Relaxed structures from a DFT study of the etch step *TiF2 + *O + HF(g) + HF(g) → *TiF2-F + *O-H + HF(g) (HF splitting its H-F bond over TiF2 and O, with a second HF as the proton's relay) on fluorinated anatase TiO2(101), with 5.2 terminal F and 5.2 bridging F per nm²

They can include metastable forms, forms that only their symmetry keeps from distorting, and reference structures, such as a clean host or a free molecule. Many lattices were held, and may come from another functional. Learned potentials proposed many of the starting structures, and made any amorphous part.

A slab (26 F, 2 H, 84 O and 48 Ti atoms), relaxed in r2SCAN+rVV10 with the first 42 atoms held:
160
Lattice="11.3252 0 0 0 10.2475 0 0 0 30" pbc="T T F"
F 3.767 3.546 6.002
F 7.538 3.544 6.002
F 11.314 3.545 6
F 1.879 8.669 6.002
F 5.65 8.667 6.001
F 9.429 8.669 6.001
F 3.764 1.224 7.089
F 7.542 1.224 7.09
F 11.317 1.224 7.089
F 1.877 6.347 7.089
F 5.652 6.347 7.089
F 9.429 6.348 7.089
Ti 3.766 3.128 7.697
Ti 7.542 3.128 7.697
Ti 11.317 3.127 7.695
Ti 1.878 8.25 7.697
Ti 5.652 8.25 7.697
Ti 9.428 8.251 7.696
O 1.878 3.411 7.979
O 5.653 3.412 7.982
O 9.428 3.411 7.98
O 3.765 8.535 7.982
O 7.541 8.535 7.98
O 11.316 8.536 7.98
O 3.765 4.921 8.495
O 7.541 4.921 8.493
O 11.316 4.92 8.493
O 1.878 10.044 8.495
O 5.653 10.044 8.493
O 9.428 10.045 8.494
Ti 3.766 0.142 8.724
Ti 7.541 0.141 8.724
Ti 11.317 0.142 8.724
Ti 1.879 5.265 8.725
Ti 5.654 5.265 8.725
Ti 9.43 5.266 8.725
O 3.767 1.957 9.402
O 7.542 1.957 9.403
O 11.316 1.958 9.403
O 1.879 7.081 9.402
O 5.655 7.081 9.403
O 9.43 7.081 9.403
O 1.877 4.926 10.568
O 5.653 4.926 10.569
O 9.427 4.926 10.567
O 3.766 10.049 10.568
O 7.54 10.049 10.567
O 11.316 10.05 10.568
Ti 3.764 1.676 11.264
Ti 7.539 1.678 11.263
Ti 11.315 1.676 11.264
Ti 1.879 6.8 11.265
Ti 5.652 6.8 11.265
Ti 9.43 6.8 11.265
O 1.877 2.02 11.468
O 5.652 2.02 11.469
O 9.427 2.02 11.469
O 3.766 7.144 11.468
O 7.541 7.144 11.468
O 11.317 7.144 11.469
O 3.765 3.509 12.025
O 7.539 3.509 12.025
O 11.314 3.51 12.025
O 1.879 8.633 12.028
O 5.653 8.633 12.027
O 9.428 8.633 12.024
Ti 1.877 3.854 12.225
Ti 5.651 3.855 12.224
Ti 9.427 3.855 12.222
Ti 3.766 8.98 12.226
Ti 7.541 8.976 12.22
Ti 11.316 8.98 12.224
O 3.762 0.59 12.909
O 7.538 0.588 12.906
O 11.313 0.59 12.908
O 1.881 5.713 12.907
O 5.653 5.714 12.91
O 9.426 5.714 12.907
O 1.875 3.555 14.095
O 5.649 3.556 14.097
O 9.424 3.557 14.095
O 3.769 8.682 14.099
O 7.541 8.677 14.097
O 11.312 8.68 14.096
Ti 3.76 0.286 14.778
Ti 7.536 0.292 14.769
Ti 11.312 0.287 14.776
Ti 1.878 5.409 14.775
Ti 5.65 5.411 14.777
Ti 9.429 5.413 14.775
O 1.873 0.635 14.978
O 5.648 0.633 14.979
O 9.424 0.635 14.978
O 3.766 5.758 14.982
O 7.539 5.763 14.979
O 11.315 5.759 14.976
O 3.761 2.123 15.537
O 7.535 2.122 15.538
O 11.312 2.123 15.54
O 1.877 7.246 15.534
O 5.653 7.246 15.548
O 9.427 7.246 15.546
Ti 9.424 2.461 15.748
Ti 7.54 7.584 15.747
Ti 1.873 2.458 15.757
Ti 5.646 2.458 15.752
Ti 3.763 7.585 15.757
Ti 11.317 7.584 15.754
O 1.876 4.345 16.429
O 5.66 4.344 16.434
O 9.426 4.35 16.429
O 3.751 9.476 16.441
O 7.533 9.473 16.426
O 11.314 9.47 16.432
O 1.878 2.189 17.615
O 5.636 2.186 17.614
O 9.421 2.196 17.605
O 0 7.314 17.609
O 3.756 7.317 17.609
O 7.541 7.327 17.625
Ti 7.532 9.18 18.249
Ti 1.88 4.033 18.262
Ti 5.646 4.029 18.264
Ti 9.437 4.034 18.26
Ti 3.751 9.154 18.273
Ti 11.31 9.161 18.265
O 3.767 4.363 18.505
O 7.541 4.364 18.52
O 11.318 4.363 18.511
O 1.872 9.489 18.54
O 5.639 9.502 18.507
O 9.419 9.478 18.518
O 7.539 0.766 18.996
O 11.299 0.761 18.999
O 1.88 5.877 19.036
O 5.651 5.875 19.03
O 9.432 5.883 19.014
O 3.755 0.749 19.1
Ti 5.641 1.035 19.337
Ti 9.422 1.035 19.32
Ti 3.768 6.152 19.346
Ti 7.544 6.151 19.298
Ti 11.321 6.16 19.33
Ti 1.863 1.04 19.356
F 5.65 2.934 19.917
F 9.433 2.936 19.907
F 1.889 2.953 19.911
F 3.786 8.039 19.902
F 7.49 8.096 19.936
F 11.303 8.059 19.911
F 5.778 0.575 21.016
F 9.402 0.599 21.008
F 1.717 0.677 21.04
F 3.762 5.699 21.024
F 11.304 5.724 21.016
F 7.566 5.792 21.007
H 6.523 8.246 21.562
F 5.814 7.965 22.097
H 4.391 8.945 22.283
F 3.592 9.425 22.27

A slab (26 F, 2 H, 84 O and 48 Ti atoms), relaxed in r2SCAN+rVV10 with the first 42 atoms held:
160
Lattice="11.3252 0 0 0 10.2475 0 0 0 30" pbc="T T F"
F 3.767 3.546 6.002
F 7.538 3.544 6.002
F 11.314 3.545 6
F 1.879 8.669 6.002
F 5.65 8.667 6.001
F 9.429 8.669 6.001
F 3.764 1.224 7.089
F 7.542 1.224 7.09
F 11.317 1.224 7.089
F 1.877 6.347 7.089
F 5.652 6.347 7.089
F 9.429 6.348 7.089
Ti 3.766 3.128 7.697
Ti 7.542 3.128 7.697
Ti 11.317 3.127 7.695
Ti 1.878 8.25 7.697
Ti 5.652 8.25 7.697
Ti 9.428 8.251 7.696
O 1.878 3.411 7.979
O 5.653 3.412 7.982
O 9.428 3.411 7.98
O 3.765 8.535 7.982
O 7.541 8.535 7.98
O 11.316 8.536 7.98
O 3.765 4.921 8.495
O 7.541 4.921 8.493
O 11.316 4.92 8.493
O 1.878 10.044 8.495
O 5.653 10.044 8.493
O 9.428 10.045 8.494
Ti 3.766 0.142 8.724
Ti 7.541 0.141 8.724
Ti 11.317 0.142 8.724
Ti 1.879 5.265 8.725
Ti 5.654 5.265 8.725
Ti 9.43 5.266 8.725
O 3.767 1.957 9.402
O 7.542 1.957 9.403
O 11.316 1.958 9.403
O 1.879 7.081 9.402
O 5.655 7.081 9.403
O 9.43 7.081 9.403
O 1.879 4.927 10.567
O 5.655 4.926 10.57
O 9.43 4.925 10.567
O 3.764 10.05 10.57
O 7.537 10.049 10.567
O 11.315 10.05 10.567
Ti 3.767 1.675 11.264
Ti 7.54 1.678 11.261
Ti 11.316 1.677 11.264
Ti 1.878 6.803 11.265
Ti 5.647 6.795 11.264
Ti 9.427 6.803 11.265
O 1.878 2.021 11.467
O 5.655 2.018 11.469
O 9.428 2.022 11.468
O 3.764 7.146 11.471
O 7.535 7.142 11.469
O 11.314 7.144 11.468
O 3.768 3.509 12.02
O 7.541 3.509 12.027
O 11.316 3.509 12.029
O 1.876 8.634 12.03
O 5.649 8.632 12.031
O 9.425 8.633 12.021
Ti 5.653 3.849 12.234
Ti 1.881 3.855 12.219
Ti 9.428 3.857 12.22
Ti 3.764 8.984 12.232
Ti 7.535 8.973 12.22
Ti 11.313 8.979 12.223
O 3.768 0.595 12.911
O 7.543 0.589 12.905
O 11.316 0.589 12.906
O 1.872 5.716 12.904
O 5.64 5.706 12.914
O 9.417 5.717 12.906
O 5.652 3.543 14.106
O 1.898 3.558 14.089
O 9.426 3.565 14.095
O 3.757 8.692 14.106
O 7.539 8.676 14.092
O 11.302 8.68 14.095
Ti 3.77 0.296 14.783
Ti 7.539 0.292 14.763
Ti 11.316 0.291 14.774
Ti 1.871 5.423 14.772
Ti 5.636 5.396 14.778
Ti 9.418 5.421 14.774
O 1.882 0.639 14.979
O 9.424 0.63 14.986
O 5.656 0.65 14.969
O 3.756 5.757 14.993
O 7.525 5.758 14.976
O 11.302 5.772 14.97
O 11.314 2.129 15.505
O 5.642 7.24 15.538
O 1.872 7.253 15.542
O 3.769 2.122 15.581
O 7.544 2.12 15.552
O 9.412 7.249 15.551
Ti 1.875 2.468 15.738
Ti 9.43 2.467 15.739
Ti 7.519 7.576 15.748
Ti 5.662 2.452 15.792
Ti 3.76 7.593 15.768
Ti 11.305 7.589 15.752
O 5.642 4.328 16.438
O 1.822 4.355 16.411
O 9.391 4.359 16.433
O 0.006 9.479 16.429
O 3.814 9.489 16.446
O 7.494 9.46 16.414
O 1.833 2.212 17.6
O 9.477 2.207 17.594
O 3.764 7.344 17.611
O 7.51 7.318 17.626
O 11.303 7.325 17.611
O 5.699 2.183 17.669
Ti 1.838 4.051 18.243
Ti 7.541 9.197 18.235
Ti 5.595 4.042 18.278
Ti 9.411 4.032 18.259
Ti 0.002 9.176 18.263
Ti 3.788 9.218 18.286
O 3.712 4.425 18.418
O 11.283 4.378 18.518
O 1.897 9.515 18.515
O 9.435 9.472 18.497
O 7.506 4.342 18.561
O 5.668 9.511 18.667
O 7.568 0.784 18.816
O 3.773 0.824 18.97
O 11.312 0.756 19.029
O 1.836 5.896 19.03
O 5.62 5.885 19.017
O 9.398 5.886 19.013
Ti 9.443 1.032 19.294
Ti 1.919 1.064 19.308
Ti 7.51 6.143 19.28
Ti 3.718 6.18 19.298
Ti 11.281 6.179 19.324
Ti 5.729 1.084 19.443
F 9.408 2.921 19.904
F 1.892 2.974 19.891
F 5.326 3.005 19.903
F 3.705 8.054 19.902
F 7.561 8.108 19.946
F 11.322 8.081 19.911
F 9.342 0.558 20.971
F 1.883 0.665 21.005
F 6.594 1.258 20.975
F 3.752 5.723 20.985
F 7.488 5.839 21.007
F 11.262 5.762 21.018
F 4.645 10.171 21.116
H 6.9 8.407 21.437
H 5.275 9.63 21.615
F 6.323 8.68 22.136

A slab (26 F, 2 H, 84 O and 48 Ti atoms), relaxed in r2SCAN+rVV10 with the first 42 atoms held:
160
Lattice="11.3252 0 0 0 10.2475 0 0 0 30" pbc="T T F"
F 3.767 3.546 6.002
F 7.538 3.544 6.002
F 11.314 3.545 6
F 1.879 8.669 6.002
F 5.65 8.667 6.001
F 9.429 8.669 6.001
F 3.764 1.224 7.089
F 7.542 1.224 7.09
F 11.317 1.224 7.089
F 1.877 6.347 7.089
F 5.652 6.347 7.089
F 9.429 6.348 7.089
Ti 3.766 3.128 7.697
Ti 7.542 3.128 7.697
Ti 11.317 3.127 7.695
Ti 1.878 8.25 7.697
Ti 5.652 8.25 7.697
Ti 9.428 8.251 7.696
O 1.878 3.411 7.979
O 5.653 3.412 7.982
O 9.428 3.411 7.98
O 3.765 8.535 7.982
O 7.541 8.535 7.98
O 11.316 8.536 7.98
O 3.765 4.921 8.495
O 7.541 4.921 8.493
O 11.316 4.92 8.493
O 1.878 10.044 8.495
O 5.653 10.044 8.493
O 9.428 10.045 8.494
Ti 3.766 0.142 8.724
Ti 7.541 0.141 8.724
Ti 11.317 0.142 8.724
Ti 1.879 5.265 8.725
Ti 5.654 5.265 8.725
Ti 9.43 5.266 8.725
O 3.767 1.957 9.402
O 7.542 1.957 9.403
O 11.316 1.958 9.403
O 1.879 7.081 9.402
O 5.655 7.081 9.403
O 9.43 7.081 9.403
O 1.88 4.927 10.565
O 5.657 4.927 10.569
O 9.429 4.925 10.568
O 7.536 10.05 10.569
O 3.764 10.05 10.571
O 11.314 10.051 10.568
Ti 3.768 1.677 11.261
Ti 7.543 1.675 11.262
Ti 11.316 1.678 11.263
Ti 1.877 6.806 11.264
Ti 5.648 6.796 11.26
Ti 9.425 6.802 11.264
O 1.88 2.019 11.466
O 5.657 2.018 11.468
O 9.429 2.021 11.468
O 3.763 7.15 11.472
O 7.534 7.143 11.471
O 11.313 7.147 11.466
O 3.769 3.51 12.017
O 7.542 3.508 12.03
O 11.317 3.51 12.027
O 1.876 8.636 12.029
O 5.648 8.632 12.038
O 9.424 8.633 12.021
Ti 5.655 3.844 12.238
Ti 1.882 3.853 12.216
Ti 9.429 3.856 12.223
Ti 3.764 8.984 12.236
Ti 7.535 8.977 12.229
Ti 11.311 8.979 12.222
O 3.779 0.602 12.912
O 7.546 0.591 12.912
O 11.317 0.594 12.909
O 1.869 5.715 12.899
O 5.634 5.707 12.907
O 9.417 5.714 12.905
O 5.654 3.547 14.109
O 1.904 3.555 14.085
O 9.431 3.56 14.099
O 3.746 8.706 14.113
O 7.541 8.685 14.1
O 11.299 8.684 14.091
Ti 3.784 0.313 14.777
Ti 7.538 0.284 14.772
Ti 11.319 0.297 14.774
Ti 1.866 5.43 14.766
Ti 5.632 5.4 14.76
Ti 9.415 5.419 14.773
O 1.893 0.646 14.984
O 9.424 0.624 15.003
O 5.664 0.667 14.972
O 3.75 5.759 14.992
O 7.523 5.752 14.966
O 11.298 5.775 14.962
O 7.547 2.128 15.545
O 11.313 2.124 15.532
O 5.635 7.241 15.523
O 1.868 7.256 15.533
O 9.412 7.251 15.536
O 3.781 2.131 15.602
Ti 1.883 2.474 15.735
Ti 11.297 7.589 15.744
Ti 5.679 2.461 15.826
Ti 9.426 2.465 15.752
Ti 3.761 7.588 15.768
Ti 7.51 7.559 15.759
O 1.791 4.359 16.395
O 5.637 4.351 16.434
O 9.393 4.355 16.438
O 0.024 9.48 16.416
O 3.886 9.507 16.45
O 7.46 9.455 16.447
O 1.862 2.231 17.606
O 9.405 2.197 17.613
O 7.523 7.265 17.595
O 11.291 7.336 17.609
O 3.739 7.351 17.601
O 5.761 2.232 17.703
Ti 1.826 4.085 18.23
Ti 7.646 9.117 18.248
Ti 0.027 9.185 18.248
Ti 9.389 4.046 18.267
Ti 5.569 4.106 18.262
O 3.688 4.537 18.326
Ti 3.747 9.248 18.265
O 9.473 9.503 18.445
O 11.279 4.399 18.498
O 1.901 9.558 18.458
O 7.486 4.344 18.58
O 7.545 0.65 18.939
O 5.687 9.2 18.869
O 0.003 0.762 19.05
O 3.821 0.77 18.984
O 9.389 5.868 19.034
O 1.81 5.914 19.054
O 5.617 5.923 19.063
Ti 1.995 1.102 19.296
Ti 9.489 1.058 19.315
Ti 3.683 6.221 19.303
Ti 11.261 6.19 19.337
Ti 7.502 6.131 19.372
Ti 5.903 1.343 19.632
H 5.677 8.793 19.771
F 9.529 2.937 19.906
F 1.945 3.005 19.88
F 5.005 3.079 19.851
F 7.797 8.021 19.896
F 0.014 8.1 19.901
F 3.544 8.1 19.895
F 7.032 2.254 20.65
F 9.374 0.567 20.986
F 1.946 0.681 20.992
F 3.723 5.724 20.978
F 11.243 5.777 21.031
F 5.357 0.423 21.078
F 7.5 5.725 21.064
F 5.674 8.19 21.449
H 5.474 9.052 21.758

A slab (26 F, 2 H, 84 O and 48 Ti atoms), relaxed in r2SCAN+rVV10 with the first 42 atoms held:
160
Lattice="11.3252 0 0 0 10.2475 0 0 0 30" pbc="T T F"
F 3.767 3.546 6.002
F 7.538 3.544 6.002
F 11.314 3.545 6
F 1.879 8.669 6.002
F 5.65 8.667 6.001
F 9.429 8.669 6.001
F 3.764 1.224 7.089
F 7.542 1.224 7.09
F 11.317 1.224 7.089
F 1.877 6.347 7.089
F 5.652 6.347 7.089
F 9.429 6.348 7.089
Ti 3.766 3.128 7.697
Ti 7.542 3.128 7.697
Ti 11.317 3.127 7.695
Ti 1.878 8.25 7.697
Ti 5.652 8.25 7.697
Ti 9.428 8.251 7.696
O 1.878 3.411 7.979
O 5.653 3.412 7.982
O 9.428 3.411 7.98
O 3.765 8.535 7.982
O 7.541 8.535 7.98
O 11.316 8.536 7.98
O 3.765 4.921 8.495
O 7.541 4.921 8.493
O 11.316 4.92 8.493
O 1.878 10.044 8.495
O 5.653 10.044 8.493
O 9.428 10.045 8.494
Ti 3.766 0.142 8.724
Ti 7.541 0.141 8.724
Ti 11.317 0.142 8.724
Ti 1.879 5.265 8.725
Ti 5.654 5.265 8.725
Ti 9.43 5.266 8.725
O 3.767 1.957 9.402
O 7.542 1.957 9.403
O 11.316 1.958 9.403
O 1.879 7.081 9.402
O 5.655 7.081 9.403
O 9.43 7.081 9.403
O 1.878 4.925 10.569
O 5.654 4.926 10.569
O 9.429 4.926 10.567
O 3.766 10.049 10.568
O 7.54 10.049 10.567
O 11.316 10.05 10.567
Ti 3.767 1.678 11.264
Ti 7.541 1.676 11.264
Ti 11.317 1.677 11.263
Ti 1.879 6.799 11.264
Ti 5.655 6.799 11.264
Ti 9.429 6.801 11.264
O 1.88 2.019 11.47
O 5.654 2.02 11.47
O 9.429 2.019 11.469
O 3.767 7.144 11.467
O 7.542 7.143 11.468
O 11.318 7.143 11.469
O 3.767 3.508 12.027
O 7.541 3.51 12.025
O 11.317 3.509 12.024
O 1.88 8.633 12.025
O 5.655 8.633 12.025
O 9.43 8.633 12.024
Ti 1.879 3.853 12.227
Ti 5.655 3.855 12.227
Ti 9.43 3.855 12.221
Ti 3.767 8.979 12.217
Ti 7.541 8.979 12.224
Ti 11.317 8.978 12.222
O 3.768 0.586 12.907
O 7.541 0.59 12.907
O 11.319 0.59 12.907
O 1.882 5.714 12.909
O 5.654 5.714 12.91
O 9.429 5.713 12.906
O 1.877 3.557 14.097
O 5.657 3.557 14.099
O 9.429 3.555 14.093
O 3.767 8.675 14.096
O 7.541 8.679 14.094
O 11.317 8.68 14.094
Ti 3.768 0.287 14.775
Ti 7.542 0.289 14.775
Ti 11.318 0.289 14.774
Ti 1.877 5.409 14.774
Ti 5.655 5.408 14.776
Ti 9.429 5.414 14.774
O 1.881 0.632 14.98
O 5.656 0.631 14.982
O 9.43 0.64 14.974
O 3.767 5.76 14.98
O 7.541 5.759 14.979
O 11.319 5.758 14.977
O 3.769 2.122 15.523
O 7.54 2.121 15.546
O 11.32 2.122 15.547
O 1.88 7.246 15.541
O 5.653 7.247 15.542
O 9.429 7.245 15.539
Ti 9.431 2.463 15.745
Ti 3.768 7.587 15.738
Ti 1.884 2.453 15.76
Ti 5.653 2.455 15.761
Ti 7.542 7.585 15.752
Ti 11.319 7.586 15.75
O 1.886 4.345 16.435
O 5.649 4.345 16.439
O 9.43 4.351 16.424
O 3.767 9.467 16.433
O 7.548 9.471 16.427
O 11.317 9.472 16.425
O 1.915 2.186 17.614
O 5.622 2.186 17.614
O 9.428 2.202 17.606
O 3.767 7.309 17.618
O 7.537 7.319 17.611
O 11.322 7.321 17.607
Ti 1.872 4.019 18.259
Ti 5.662 4.017 18.266
Ti 9.43 4.041 18.257
Ti 3.769 9.174 18.269
Ti 7.54 9.175 18.262
Ti 11.324 9.18 18.26
O 7.545 4.385 18.49
O 11.315 4.383 18.488
O 1.886 9.507 18.509
O 5.654 9.507 18.505
O 9.431 9.496 18.51
O 3.767 4.343 18.555
O 7.545 0.766 19.013
O 11.319 0.77 19
O 1.888 5.877 19.016
O 5.646 5.874 19.035
O 9.432 5.888 19.039
O 3.768 0.741 19.098
Ti 9.434 1.043 19.315
Ti 3.767 6.173 19.27
Ti 7.543 6.17 19.318
Ti 11.319 6.172 19.31
Ti 1.885 1.03 19.394
Ti 5.659 1.031 19.39
F 1.747 2.927 19.916
F 5.786 2.923 19.914
F 9.432 2.951 19.902
F 0 8.076 19.901
F 3.772 8.067 19.904
F 7.537 8.074 19.905
F 1.719 0.479 21.031
F 5.778 0.486 21.031
F 9.442 0.626 21.008
F 7.533 5.745 21.01
F 0.032 5.751 21.004
F 3.728 5.789 21.03
F 3.759 2.221 21.539
H 3.315 2.89 22.041
H 3.005 4.896 22.175
F 2.65 4.189 22.69

A slab (26 F, 2 H, 84 O and 48 Ti atoms), relaxed in r2SCAN+rVV10 with the first 42 atoms held:
160
Lattice="11.3252 0 0 0 10.2475 0 0 0 30" pbc="T T F"
F 3.767 3.546 6.002
F 7.538 3.544 6.002
F 11.314 3.545 6
F 1.879 8.669 6.002
F 5.65 8.667 6.001
F 9.429 8.669 6.001
F 3.764 1.224 7.089
F 7.542 1.224 7.09
F 11.317 1.224 7.089
F 1.877 6.347 7.089
F 5.652 6.347 7.089
F 9.429 6.348 7.089
Ti 3.766 3.128 7.697
Ti 7.542 3.128 7.697
Ti 11.317 3.127 7.695
Ti 1.878 8.25 7.697
Ti 5.652 8.25 7.697
Ti 9.428 8.251 7.696
O 1.878 3.411 7.979
O 5.653 3.412 7.982
O 9.428 3.411 7.98
O 3.765 8.535 7.982
O 7.541 8.535 7.98
O 11.316 8.536 7.98
O 3.765 4.921 8.495
O 7.541 4.921 8.493
O 11.316 4.92 8.493
O 1.878 10.044 8.495
O 5.653 10.044 8.493
O 9.428 10.045 8.494
Ti 3.766 0.142 8.724
Ti 7.541 0.141 8.724
Ti 11.317 0.142 8.724
Ti 1.879 5.265 8.725
Ti 5.654 5.265 8.725
Ti 9.43 5.266 8.725
O 3.767 1.957 9.402
O 7.542 1.957 9.403
O 11.316 1.958 9.403
O 1.879 7.081 9.402
O 5.655 7.081 9.403
O 9.43 7.081 9.403
O 1.879 4.925 10.569
O 5.654 4.925 10.569
O 9.429 4.925 10.567
O 3.766 10.048 10.567
O 7.54 10.049 10.567
O 11.316 10.049 10.567
Ti 3.767 1.674 11.264
Ti 7.542 1.675 11.264
Ti 11.318 1.675 11.263
Ti 1.879 6.797 11.265
Ti 5.654 6.799 11.265
Ti 9.429 6.799 11.264
O 1.881 2.018 11.47
O 5.655 2.019 11.469
O 9.43 2.018 11.469
O 3.767 7.141 11.468
O 7.542 7.141 11.469
O 11.318 7.142 11.47
O 3.768 3.508 12.028
O 7.541 3.509 12.024
O 11.318 3.508 12.024
O 1.88 8.632 12.025
O 5.655 8.631 12.024
O 9.43 8.632 12.024
Ti 1.88 3.853 12.227
Ti 5.655 3.855 12.222
Ti 9.43 3.853 12.22
Ti 3.766 8.976 12.223
Ti 7.542 8.977 12.222
Ti 11.317 8.977 12.222
O 3.769 0.585 12.907
O 7.541 0.588 12.907
O 11.32 0.589 12.908
O 1.881 5.712 12.91
O 5.652 5.71 12.912
O 9.429 5.711 12.907
O 1.879 3.555 14.097
O 5.66 3.552 14.099
O 9.429 3.551 14.092
O 3.767 8.674 14.096
O 7.54 8.676 14.093
O 11.316 8.678 14.095
Ti 3.768 0.279 14.774
Ti 7.544 0.286 14.775
Ti 11.321 0.286 14.774
Ti 1.878 5.406 14.776
Ti 5.652 5.407 14.78
Ti 9.429 5.41 14.774
O 1.882 0.629 14.98
O 5.657 0.628 14.98
O 9.432 0.636 14.973
O 3.766 5.755 14.984
O 7.54 5.755 14.979
O 11.318 5.754 14.98
O 3.771 2.12 15.521
O 7.54 2.117 15.55
O 11.322 2.119 15.546
O 1.879 7.244 15.54
O 5.652 7.242 15.544
O 9.429 7.242 15.538
Ti 5.652 2.456 15.744
Ti 9.433 2.459 15.745
Ti 7.541 7.58 15.748
Ti 1.886 2.452 15.76
Ti 3.765 7.579 15.756
Ti 11.318 7.582 15.75
O 1.886 4.342 16.438
O 5.644 4.336 16.439
O 9.425 4.345 16.421
O 3.767 9.467 16.434
O 7.55 9.466 16.426
O 11.319 9.47 16.429
O 1.921 2.181 17.61
O 5.619 2.174 17.615
O 9.437 2.196 17.607
O 3.76 7.312 17.62
O 7.539 7.315 17.608
O 11.323 7.317 17.61
Ti 1.875 4.019 18.265
Ti 5.651 4.037 18.276
Ti 9.43 4.042 18.255
Ti 3.76 9.148 18.265
Ti 0.002 9.164 18.261
Ti 7.551 9.163 18.258
O 7.545 4.383 18.487
O 11.311 4.391 18.477
O 1.886 9.499 18.511
O 5.654 9.505 18.495
O 9.435 9.487 18.511
O 3.761 4.328 18.571
O 7.548 0.759 18.997
O 11.321 0.752 19.027
O 1.884 5.87 19.043
O 5.645 5.869 19.025
O 9.428 5.888 19.033
O 3.77 0.747 19.088
Ti 5.657 1.044 19.286
Ti 9.438 1.041 19.312
Ti 7.543 6.163 19.315
Ti 11.317 6.163 19.322
Ti 1.886 1.034 19.382
Ti 3.758 6.146 19.356
F 1.688 2.917 19.894
F 5.797 2.926 19.897
F 9.435 2.949 19.899
F 0.004 8.066 19.908
F 3.777 8.063 19.916
F 7.527 8.072 19.903
F 1.821 0.515 21.039
F 5.751 0.571 21.016
F 9.406 0.629 21.008
F 7.533 5.746 21.008
F 11.308 5.731 21.012
F 3.775 5.775 21.052
F 3.636 2.699 21.525
H 4.06 2.375 22.303
H 5.44 1.03 22.595
F 5.033 1.511 23.293

A slab (26 F, 2 H, 84 O and 48 Ti atoms), relaxed in r2SCAN+rVV10 with the first 42 atoms held:
160
Lattice="11.3252 0 0 0 10.2475 0 0 0 30" pbc="T T F"
F 3.767 3.546 6.002
F 7.538 3.544 6.002
F 11.314 3.545 6
F 1.879 8.669 6.002
F 5.65 8.667 6.001
F 9.429 8.669 6.001
F 3.764 1.224 7.089
F 7.542 1.224 7.09
F 11.317 1.224 7.089
F 1.877 6.347 7.089
F 5.652 6.347 7.089
F 9.429 6.348 7.089
Ti 3.766 3.128 7.697
Ti 7.542 3.128 7.697
Ti 11.317 3.127 7.695
Ti 1.878 8.25 7.697
Ti 5.652 8.25 7.697
Ti 9.428 8.251 7.696
O 1.878 3.411 7.979
O 5.653 3.412 7.982
O 9.428 3.411 7.98
O 3.765 8.535 7.982
O 7.541 8.535 7.98
O 11.316 8.536 7.98
O 3.765 4.921 8.495
O 7.541 4.921 8.493
O 11.316 4.92 8.493
O 1.878 10.044 8.495
O 5.653 10.044 8.493
O 9.428 10.045 8.494
Ti 3.766 0.142 8.724
Ti 7.541 0.141 8.724
Ti 11.317 0.142 8.724
Ti 1.879 5.265 8.725
Ti 5.654 5.265 8.725
Ti 9.43 5.266 8.725
O 3.767 1.957 9.402
O 7.542 1.957 9.403
O 11.316 1.958 9.403
O 1.879 7.081 9.402
O 5.655 7.081 9.403
O 9.43 7.081 9.403
O 1.879 4.925 10.57
O 5.653 4.926 10.569
O 9.429 4.926 10.567
O 3.767 10.05 10.567
O 7.541 10.049 10.567
O 11.317 10.05 10.567
Ti 3.767 1.676 11.264
Ti 7.541 1.677 11.264
Ti 11.317 1.678 11.264
Ti 1.881 6.8 11.266
Ti 5.656 6.799 11.264
Ti 9.43 6.801 11.265
O 1.88 2.021 11.468
O 5.654 2.021 11.469
O 9.429 2.021 11.467
O 3.768 7.143 11.468
O 7.543 7.144 11.469
O 11.319 7.143 11.469
O 3.766 3.509 12.029
O 7.541 3.51 12.025
O 11.318 3.51 12.026
O 1.881 8.633 12.024
O 5.655 8.633 12.025
O 9.431 8.633 12.024
Ti 1.88 3.857 12.223
Ti 5.654 3.855 12.228
Ti 9.429 3.855 12.221
Ti 3.769 8.978 12.223
Ti 7.543 8.98 12.223
Ti 11.318 8.98 12.221
O 3.766 0.587 12.906
O 7.541 0.591 12.907
O 11.318 0.591 12.906
O 1.884 5.713 12.912
O 5.655 5.715 12.91
O 9.431 5.713 12.906
O 1.875 3.556 14.101
O 5.656 3.559 14.098
O 9.429 3.555 14.093
O 3.767 8.677 14.097
O 7.543 8.682 14.095
O 11.32 8.681 14.094
Ti 3.768 0.285 14.773
Ti 7.54 0.291 14.775
Ti 11.316 0.291 14.774
Ti 1.882 5.411 14.781
Ti 5.656 5.409 14.777
Ti 9.43 5.414 14.774
O 1.879 0.634 14.979
O 5.654 0.634 14.977
O 9.429 0.642 14.972
O 3.769 5.76 14.984
O 7.543 5.759 14.981
O 11.321 5.759 14.978
O 3.765 2.124 15.523
O 7.538 2.123 15.548
O 1.882 7.246 15.544
O 5.656 7.248 15.54
O 9.431 7.247 15.538
O 11.321 2.122 15.55
Ti 1.883 2.46 15.747
Ti 9.428 2.464 15.747
Ti 11.32 7.586 15.747
Ti 5.649 2.457 15.762
Ti 3.77 7.585 15.756
Ti 7.542 7.586 15.751
O 1.89 4.341 16.441
O 5.649 4.347 16.438
O 9.435 4.35 16.422
O 3.769 9.473 16.434
O 7.543 9.475 16.429
O 11.308 9.473 16.425
O 1.915 2.179 17.617
O 5.613 2.187 17.612
O 9.424 2.202 17.608
O 3.774 7.319 17.621
O 7.538 7.323 17.61
O 11.32 7.322 17.608
Ti 1.882 4.039 18.276
Ti 5.659 4.026 18.267
Ti 9.43 4.049 18.256
Ti 3.773 9.157 18.265
Ti 7.533 9.171 18.261
Ti 11.31 9.171 18.257
O 7.548 4.396 18.479
O 11.315 4.388 18.49
O 1.881 9.515 18.491
O 5.648 9.507 18.51
O 9.425 9.495 18.512
O 3.772 4.335 18.571
O 7.539 0.761 19.025
O 11.312 0.766 19.004
O 1.889 5.876 19.027
O 5.65 5.877 19.041
O 9.432 5.894 19.031
O 3.764 0.753 19.092
Ti 1.875 1.049 19.297
Ti 9.419 1.049 19.315
Ti 7.541 6.169 19.321
Ti 11.317 6.17 19.315
Ti 5.646 1.041 19.382
Ti 3.773 6.154 19.353
F 1.744 2.928 19.902
F 5.835 2.925 19.898
F 9.425 2.956 19.9
F 0.009 8.079 19.903
F 3.751 8.072 19.916
F 7.531 8.073 19.907
F 1.783 0.548 21.018
F 5.719 0.516 21.039
F 9.445 0.637 21.01
F 7.55 5.74 21.01
F 3.76 5.78 21.049
F 11.322 5.757 21.009
F 3.878 2.614 21.565
H 3.67 2.094 22.323
H 2.409 0.632 22.573
F 2.97 0.937 23.263
